Relaxed structures: Fm-3m MgSe(100) on Pm-3m Ca3SnO(110)

9 cells of MgSe(100) on 4 of Ca3SnO(110), with [01-2] along [1-12]; the film is strained by +1.9% and −4.0% in the plane and +0.7% along its normal. The learned potential PET-MAD placed the film on the substrate, for up to three pairs of terminations. DFT then relaxed up to 6 Å on each side of the interface, with the rest of the substrate held and the rest of the film rigid, and the same atoms of each slab alone.

The interface (84 Ca, 63 Mg, 28 O, 63 Se and 28 Sn atoms), relaxed in r2SCAN+rVV10:
266
Lattice="9.6175 6.8006 0 -9.6175 6.8006 0 0 0 56" pbc="T T F"
Ca -7.22 5.445 6.829
Ca -2.411 5.445 6.829
Ca 2.397 5.445 6.829
Ca 7.206 5.445 6.829
Ca -0.003 3.309 8.138
Ca -4.812 10.11 8.138
Ca -0.003 10.11 8.138
Ca 4.806 10.11 8.138
O -2.411 3.603 8.182
O 2.398 3.603 8.182
Sn -4.813 6.731 8.234
Sn -0.004 6.731 8.234
Sn 4.805 6.731 8.234
O -2.411 10.403 8.182
O 2.398 10.404 8.182
Sn -0.004 13.532 8.234
Ca -7.214 8.42 9.67
Ca -2.405 8.42 9.67
Ca 2.404 8.42 9.67
Ca 7.212 8.42 9.67
Ca -2.405 5.021 10.013
Ca 2.404 5.021 10.013
Ca -2.405 11.822 10.013
Ca 2.404 11.822 10.013
Ca -0.001 0.031 11.575
Sn -0.003 3.364 11.593
O -7.216 6.799 11.606
Ca -4.81 6.832 11.575
O -2.407 6.799 11.606
Ca -0.001 6.832 11.575
O 2.401 6.799 11.606
Ca 4.808 6.832 11.575
O 7.21 6.799 11.606
Sn -4.811 10.164 11.593
Sn -0.003 10.164 11.593
Sn 4.806 10.164 11.593
Ca -2.404 1.7 13.264
Ca 2.404 1.7 13.264
Ca -7.213 5.1 13.264
Ca -2.404 5.101 13.264
Ca 2.404 5.1 13.264
Ca 7.213 5.1 13.264
Ca -2.404 8.501 13.264
Ca 2.404 8.501 13.264
Sn 0 0 14.964
Ca -4.809 3.4 14.964
O -2.404 3.4 14.964
Ca 0 3.4 14.964
O 2.404 3.4 14.964
Ca 4.809 3.4 14.964
Sn -4.809 6.801 14.964
Sn 0 6.801 14.964
Sn 4.809 6.801 14.964
O -2.404 10.201 14.964
Ca 0 10.201 14.964
O 2.404 10.201 14.964
Ca -2.404 1.7 16.665
Ca 2.404 1.7 16.665
Ca -7.213 5.1 16.665
Ca -2.404 5.101 16.665
Ca 2.404 5.1 16.665
Ca 7.213 5.1 16.665
Ca -2.404 8.501 16.665
Ca 2.404 8.501 16.665
Ca 0 0 18.365
Sn -4.809 3.4 18.365
Sn 0 3.4 18.365
Sn 4.809 3.4 18.365
O -7.213 6.801 18.365
Ca -4.809 6.801 18.365
O -2.404 6.801 18.365
Ca 0 6.801 18.365
O 2.404 6.801 18.365
Ca 4.809 6.801 18.365
O 7.213 6.801 18.365
Sn 0 10.201 18.365
Ca -2.404 1.7 20.065
Ca 2.404 1.7 20.065
Ca -7.213 5.1 20.065
Ca -2.404 5.101 20.065
Ca 2.404 5.1 20.065
Ca 7.213 5.1 20.065
Ca -2.404 8.501 20.065
Ca 2.404 8.501 20.065
Sn 0 0 21.765
Ca -4.809 3.4 21.765
O -2.404 3.4 21.765
Ca 0 3.4 21.765
O 2.404 3.4 21.765
Ca 4.809 3.4 21.765
Sn -4.809 6.801 21.765
Sn 0 6.801 21.765
Sn 4.809 6.801 21.765
O -2.404 10.201 21.765
Ca 0 10.201 21.765
O 2.404 10.201 21.765
Ca -2.404 1.7 23.465
Ca 2.404 1.7 23.465
Ca -7.213 5.1 23.465
Ca -2.404 5.101 23.465
Ca 2.404 5.1 23.465
Ca 7.213 5.1 23.465
Ca -2.404 8.501 23.465
Ca 2.404 8.501 23.465
Sn -0.01 3.364 25.13
Ca -4.81 6.825 25.15
O -2.418 6.793 25.132
Ca -0.009 6.821 25.14
O 2.407 6.794 25.126
Sn -0.007 10.176 25.142
Ca -0.002 0.059 25.152
O -7.21 6.805 25.151
Ca 4.803 6.825 25.169
O 7.206 6.804 25.157
Sn -4.805 10.177 25.162
Sn 4.797 10.178 25.172
Ca -2.396 4.998 26.721
Ca 2.355 5.008 26.706
Ca -2.349 11.814 26.739
Ca 2.35 11.81 26.74
Ca -2.385 8.44 27.02
Ca 2.353 8.444 27.013
Ca -7.214 8.453 27.025
Ca 7.188 8.452 27.035
Sn -0.007 6.705 28.431
O 2.357 10.334 28.442
O -2.431 3.539 28.509
O 2.393 3.531 28.467
Sn -4.812 6.693 28.482
Sn 4.781 6.712 28.488
O -2.394 10.343 28.472
Sn 0.003 13.561 28.451
Ca -0.018 3.245 28.621
Ca -4.8 10.165 28.55
Ca -0.025 10.012 28.735
Ca 4.749 10.049 28.66
Ca 2.278 5.316 29.858
Ca 7.209 5.289 29.949
Ca -2.355 5.36 29.866
Ca -7.273 5.212 29.974
Mg -4.672 7.775 31.021
Mg 0.016 0.427 31.276
Mg 4.661 7.291 31.254
Se 3.644 9.674 31.689
Se -4.408 10.286 31.724
Se 0.116 11.236 31.741
Se 0.169 3.146 31.879
Se 7.079 7.007 32.42
Mg 1.311 8.826 32.446
Se -6.797 7.241 32.46
Se -3.043 5.111 32.643
Se 2.416 6.087 32.614
Se -1.097 7.97 32.553
Mg 2.748 3.261 32.711
Mg -0.208 5.625 32.712
Mg -2.325 2.686 32.763
Mg -2.013 10.281 32.779
Mg -5.547 5.02 32.913
Mg 7.391 6.726 35.159
Mg -1.157 8.132 35.229
Se 1.547 8.699 35.238
Se 2.645 3.284 35.292
Mg 2.195 6.025 35.3
Mg -6.498 7.43 35.267
Se -1.716 10.87 35.283
Se -2.719 2.588 35.359
Se -5.943 4.765 35.399
Mg -3.181 5.28 35.36
Se -0.452 5.485 35.367
Se 4.788 6.328 35.436
Se -9.181 7.078 35.352
Se -3.837 7.857 35.381
Mg -0.008 2.858 35.516
Mg 4.21 8.907 35.488
Mg -4.343 10.478 35.526
Mg 0.948 11.297 35.46
Mg -2.717 2.553 38.115
Se -0.045 2.931 38.115
Mg 2.626 3.309 38.115
Mg -5.923 4.82 38.115
Se -3.251 5.198 38.115
Mg -0.58 5.575 38.115
Se 2.092 5.953 38.115
Mg 4.763 6.331 38.115
Se 7.435 6.709 38.115
Mg -9.128 7.087 38.115
Se -6.457 7.465 38.115
Mg -3.785 7.842 38.115
Se -1.114 8.22 38.115
Mg 1.558 8.598 38.115
Se 4.229 8.976 38.115
Se -4.32 10.487 38.115
Mg -1.648 10.865 38.115
Se 1.023 11.243 38.115
Se -2.717 2.553 40.86
Mg -0.045 2.931 40.86
Se 2.626 3.309 40.86
Se -5.923 4.82 40.86
Mg -3.251 5.198 40.86
Se -0.58 5.575 40.86
Mg 2.092 5.953 40.86
Se 4.763 6.331 40.86
Mg 7.435 6.709 40.86
Se -9.128 7.087 40.86
Mg -6.457 7.465 40.86
Se -3.785 7.842 40.86
Mg -1.114 8.22 40.86
Se 1.558 8.598 40.86
Mg 4.229 8.976 40.86
Mg -4.32 10.487 40.86
Se -1.648 10.865 40.86
Mg 1.023 11.243 40.86
Mg -2.717 2.553 43.605
Se -0.045 2.931 43.605
Mg 2.626 3.309 43.605
Mg -5.923 4.82 43.605
Se -3.251 5.198 43.605
Mg -0.58 5.575 43.605
Se 2.092 5.953 43.605
Mg 4.763 6.331 43.605
Se 7.435 6.709 43.605
Mg -9.128 7.087 43.605
Se -6.457 7.465 43.605
Mg -3.785 7.842 43.605
Se -1.114 8.22 43.605
Mg 1.558 8.598 43.605
Se 4.229 8.976 43.605
Se -4.32 10.487 43.605
Mg -1.648 10.865 43.605
Se 1.023 11.243 43.605
Se -2.717 2.551 46.308
Se 2.626 3.307 46.308
Se -5.923 4.818 46.308
Se -0.58 5.574 46.308
Se 4.763 6.329 46.308
Se -9.129 7.085 46.308
Se -3.785 7.84 46.308
Se 1.557 8.596 46.308
Se -1.648 10.863 46.308
Mg -0.044 2.931 46.418
Mg -3.249 5.198 46.418
Mg 2.094 5.954 46.418
Mg 7.437 6.709 46.418
Mg -6.455 7.465 46.418
Mg -1.112 8.221 46.418
Mg 4.231 8.976 46.418
Mg -4.318 10.488 46.418
Mg 1.025 11.243 46.418
Mg -2.718 2.555 48.948
Mg 2.625 3.311 48.948
Mg -5.924 4.822 48.948
Mg -0.581 5.578 48.948
Mg 4.762 6.334 48.948
Mg -9.13 7.089 48.948
Mg -3.787 7.845 48.948
Mg 1.556 8.6 48.948
Mg -1.649 10.867 48.948
Se -0.047 2.931 49.167
Se -3.252 5.198 49.167
Se 2.091 5.954 49.167
Se 7.434 6.709 49.167
Se -6.458 7.465 49.167
Se -1.115 8.22 49.167
Se 4.228 8.976 49.167
Se -4.321 10.487 49.167
Se 1.022 11.243 49.167

The strained slab of Fm-3m MgSe(100) alone (63 Mg and 63 Se atoms), relaxed in r2SCAN+rVV10:
126
Lattice="9.6175 6.8006 0 -9.6175 6.8006 0 0 0 30.24" pbc="T T F"
Se -0.076 2.958 6.794
Se -3.282 5.225 6.794
Se 2.061 5.98 6.794
Se 7.404 6.736 6.794
Se -6.488 7.492 6.794
Se -1.145 8.247 6.794
Se 4.198 9.003 6.794
Se -4.351 10.514 6.794
Se 0.992 11.27 6.794
Mg -2.748 2.58 7.035
Mg 2.595 3.336 7.035
Mg -5.954 4.847 7.035
Mg -0.611 5.603 7.035
Mg 4.732 6.358 7.035
Mg -9.16 7.114 7.035
Mg -3.817 7.87 7.035
Mg 1.526 8.625 7.035
Mg -1.68 10.892 7.035
Mg -0.076 2.958 9.562
Mg -3.282 5.225 9.562
Mg 2.061 5.981 9.562
Mg 7.404 6.737 9.562
Mg -6.488 7.492 9.562
Mg -1.145 8.248 9.562
Mg 4.198 9.003 9.562
Mg -4.351 10.515 9.562
Mg 0.992 11.27 9.562
Se -2.748 2.58 9.659
Se 2.595 3.336 9.659
Se -5.954 4.847 9.659
Se -0.611 5.603 9.659
Se 4.732 6.359 9.659
Se -9.16 7.114 9.659
Se -3.817 7.87 9.659
Se 1.526 8.625 9.659
Se -1.68 10.892 9.659
Mg -2.747 2.581 12.374
Se -0.076 2.959 12.374
Mg 2.596 3.337 12.374
Mg -5.953 4.848 12.374
Se -3.281 5.226 12.374
Mg -0.61 5.604 12.374
Se 2.062 5.982 12.374
Mg 4.733 6.359 12.374
Se 7.405 6.737 12.374
Mg -9.159 7.115 12.374
Se -6.487 7.493 12.374
Mg -3.816 7.871 12.374
Se -1.144 8.248 12.374
Mg 1.527 8.626 12.374
Se 4.199 9.004 12.374
Se -4.35 10.515 12.374
Mg -1.679 10.893 12.374
Se 0.993 11.271 12.374
Se -2.747 2.581 15.119
Mg -0.076 2.959 15.119
Se 2.596 3.337 15.119
Se -5.953 4.848 15.119
Mg -3.281 5.226 15.119
Se -0.61 5.604 15.119
Mg 2.062 5.982 15.119
Se 4.733 6.359 15.119
Mg 7.405 6.737 15.119
Se -9.159 7.115 15.119
Mg -6.487 7.493 15.119
Se -3.816 7.871 15.119
Mg -1.144 8.248 15.119
Se 1.527 8.626 15.119
Mg 4.199 9.004 15.119
Mg -4.35 10.515 15.119
Se -1.679 10.893 15.119
Mg 0.993 11.271 15.119
Mg -2.747 2.581 17.864
Se -0.076 2.959 17.864
Mg 2.596 3.337 17.864
Mg -5.953 4.848 17.864
Se -3.281 5.226 17.864
Mg -0.61 5.604 17.864
Se 2.062 5.982 17.864
Mg 4.733 6.359 17.864
Se 7.405 6.737 17.864
Mg -9.159 7.115 17.864
Se -6.487 7.493 17.864
Mg -3.816 7.871 17.864
Se -1.144 8.248 17.864
Mg 1.527 8.626 17.864
Se 4.199 9.004 17.864
Se -4.35 10.515 17.864
Mg -1.679 10.893 17.864
Se 0.993 11.271 17.864
Se -2.747 2.579 20.568
Se 2.596 3.335 20.568
Se -5.953 4.846 20.568
Se -0.61 5.602 20.568
Se 4.733 6.357 20.568
Se -9.159 7.113 20.568
Se -3.816 7.869 20.568
Se 1.527 8.624 20.568
Se -1.679 10.891 20.568
Mg -0.074 2.96 20.678
Mg -3.28 5.226 20.678
Mg 2.063 5.982 20.678
Mg 7.406 6.738 20.678
Mg -6.486 7.493 20.678
Mg -1.143 8.249 20.678
Mg 4.2 9.005 20.678
Mg -4.348 10.516 20.678
Mg 0.995 11.271 20.678
Mg -2.748 2.584 23.207
Mg 2.595 3.339 23.207
Mg -5.954 4.851 23.207
Mg -0.611 5.606 23.207
Mg 4.732 6.362 23.207
Mg -9.16 7.118 23.207
Mg -3.817 7.873 23.207
Mg 1.526 8.629 23.207
Mg -1.68 10.896 23.207
Se -0.077 2.959 23.427
Se -3.283 5.226 23.427
Se 2.06 5.982 23.427
Se 7.403 6.737 23.427
Se -6.489 7.493 23.427
Se -1.146 8.249 23.427
Se 4.197 9.004 23.427
Se -4.351 10.516 23.427
Se 0.991 11.271 23.427
